Relaxed crystal structures

La3ScO (Pm-3m), relaxed in r2SCAN+rVV10:
{"group": "Pm-3m", "cell": {"a": 5.102}, "sites": [["La", "3c", 0, 0.5, 0.5], ["Sc", "1a", 0, 0, 0], ["O", "1b", 0.5, 0.5, 0.5]]}

CsScPt3 (P-3m1), relaxed in r2SCAN+rVV10:
{"group": "P-3m1", "cell": {"a": 5.288, "c": 14.17}, "sites": [["Pt", "6i", 0.8346, 0.1654, 0.1144], ["Sc", "2d", "1/3", "2/3", 0.0479], ["Cs", "2d", "1/3", "2/3", 0.673]]}

BaScPt3 (P-3m1), relaxed in r2SCAN+rVV10:
{"group": "P-3m1", "cell": {"a": 5.409, "c": 8.313}, "sites": [["Pt", "6i", 0.8368, 0.1632, 0.1995], ["Sc", "2d", "1/3", "2/3", 0.0624], ["Ba", "2d", "1/3", "2/3", 0.4413]]}

ScThO3 (Pnma), relaxed in r2SCAN+rVV10:
{"group": "Pbnm", "cell": {"a": 5.651, "b": 6.012, "c": 7.811}, "sites": [["Th", "4c", 0.9801, 0.083, 0.25], ["Sc", "4b", 0.5, 0, 0], ["O", "4c", 0.1385, 0.4514, 0.25], ["O", "8d", 0.6804, 0.3136, 0.0602]]}

BaScN3 (Cmme), relaxed in r2SCAN+rVV10:
{"group": "Cmme", "cell": {"a": 5.82, "b": 6.278, "c": 8.51}, "sites": [["Ba", "4g", 0, 0.25, 0.325], ["Sc", "4g", 0, 0.25, 0.9332], ["N", "4a", 0.25, 0, 0], ["N", "8m", 0, 0.1513, 0.6591]]}

BaN2 (I4/mmm), relaxed in r2SCAN+rVV10:
{"group": "I4/mmm", "cell": {"a": 4.074, "c": 6.627}, "sites": [["Ba", "2a", 0, 0, 0], ["N", "4e", 0, 0, 0.4062]]}

CsScPt3 (P-3m1), relaxed in r2SCAN+rVV10:
{"group": "P-3m1", "cell": {"a": 5.568, "c": 53.366}, "sites": [["Sc", "2d", "1/3", "2/3", 0.0216], ["Pt", "6i", 0.8331, 0.1669, 0.0215], ["Sc", "2c", 0, 0, 0.0643], ["Pt", "6i", 0.5003, 0.4997, 0.0646], ["Sc", "2d", "2/3", "1/3", 0.1088], ["Pt", "6i", 0.1663, 0.8337, 0.1075], ["Sc", "2d", "1/3", "2/3", 0.1498], ["Pt", "6i", 0.8301, 0.1699, 0.151], ["Cs", "2c", 0, 0, 0.2063], ["Cs", "2d", "1/3", "2/3", 0.2903], ["Cs", "2c", 0, 0, 0.3736], ["Cs", "2d", "2/3", "1/3", 0.458]]}

KScPt3 (P4mm), relaxed in r2SCAN+rVV10:
{"group": "P4mm", "cell": {"a": 3.967, "c": 63.063}, "sites": [["Pt", "2c", 0.5, 0, 0], ["Pt", "2c", 0.5, 0, 0.0619], ["Pt", "2c", 0.5, 0, 0.1246], ["Pt", "2c", 0.5, 0, 0.1874], ["Pt", "2c", 0.5, 0, 0.2502], ["Pt", "2c", 0.5, 0, 0.313], ["Pt", "2c", 0.5, 0, 0.3757], ["Pt", "2c", 0.5, 0, 0.4387], ["Sc", "1a", 0, 0, 0.0302], ["Sc", "1a", 0, 0, 0.0934], ["Sc", "1a", 0, 0, 0.156], ["Sc", "1a", 0, 0, 0.2188], ["Sc", "1a", 0, 0, 0.2816], ["Sc", "1a", 0, 0, 0.3444], ["Sc", "1a", 0, 0, 0.407], ["Sc", "1a", 0, 0, 0.4693], ["Pt", "1b", 0.5, 0.5, 0.0303], ["Pt", "1b", 0.5, 0.5, 0.0932], ["Pt", "1b", 0.5, 0.5, 0.156], ["Pt", "1b", 0.5, 0.5, 0.2188], ["Pt", "1b", 0.5, 0.5, 0.2816], ["Pt", "1b", 0.5, 0.5, 0.3443], ["Pt", "1b", 0.5, 0.5, 0.4072], ["Pt", "1b", 0.5, 0.5, 0.4701], ["K", "1b", 0.5, 0.5, 0.5195], ["K", "1a", 0, 0, 0.5832], ["K", "1b", 0.5, 0.5, 0.6456], ["K", "1a", 0, 0, 0.7078], ["K", "1b", 0.5, 0.5, 0.7701], ["K", "1a", 0, 0, 0.8323], ["K", "1b", 0.5, 0.5, 0.8946], ["K", "1a", 0, 0, 0.9596]]}

SrScC3 (C2/m), relaxed in r2SCAN+rVV10:
{"group": "C2/m", "cell": {"a": 5.333, "b": 5.177, "c": 10.98, "beta": 106.91}, "sites": [["Sc", "4i", 0.3128, 0, 0.0948], ["C", "4i", 0.7988, 0, 0.1157], ["C", "4i", 0.7242, 0, 0.2236], ["C", "4i", 0.6289, 0, 0.3223], ["Sr", "4i", 0.1837, 0, 0.3765]]}

BaScSi3 (P6/mmm), relaxed in r2SCAN+rVV10:
{"group": "P6/mmm", "cell": {"a": 8.071, "c": 8.361}, "sites": [["Sc", "1a", 0, 0, 0], ["Sc", "3f", 0.5, 0, 0], ["Ba", "1b", 0, 0, 0.5], ["Ba", "3g", 0.5, 0, 0.5], ["Si", "12o", 0.1698, 0.3396, 0.2036]]}

CsScPt3 (P-3m1), relaxed in r2SCAN+rVV10:
{"group": "P-3m1", "cell": {"a": 5.261, "c": 13.051}, "sites": [["Pt", "6i", 0.8343, 0.1657, 0.1296], ["Sc", "2d", "1/3", "2/3", 0.0458], ["Cs", "2d", "1/3", "2/3", 0.3249]]}

La3ScS (P4/nmm), relaxed in r2SCAN+rVV10:
{"group": "P4/nmm", "origin": 2, "cell": {"a": 4.131, "c": 17.919}, "sites": [["La", "2c", 0.25, 0.25, 0.0838], ["S", "2c", 0.25, 0.25, 0.9219], ["La", "2c", 0.25, 0.25, 0.7595], ["Sc", "2c", 0.25, 0.25, 0.3369], ["La", "2c", 0.25, 0.25, 0.5619]]}

La3ScSe (P4/nmm), no spin, relaxed in r2SCAN+rVV10:
{"group": "P4/nmm", "origin": 2, "cell": {"a": 4.231, "c": 17.889}, "sites": [["La", "2c", 0.25, 0.25, 0.0907], ["Se", "2c", 0.25, 0.25, 0.9216], ["La", "2c", 0.25, 0.25, 0.7523], ["Sc", "2c", 0.25, 0.25, 0.3415], ["La", "2c", 0.25, 0.25, 0.5611]]}
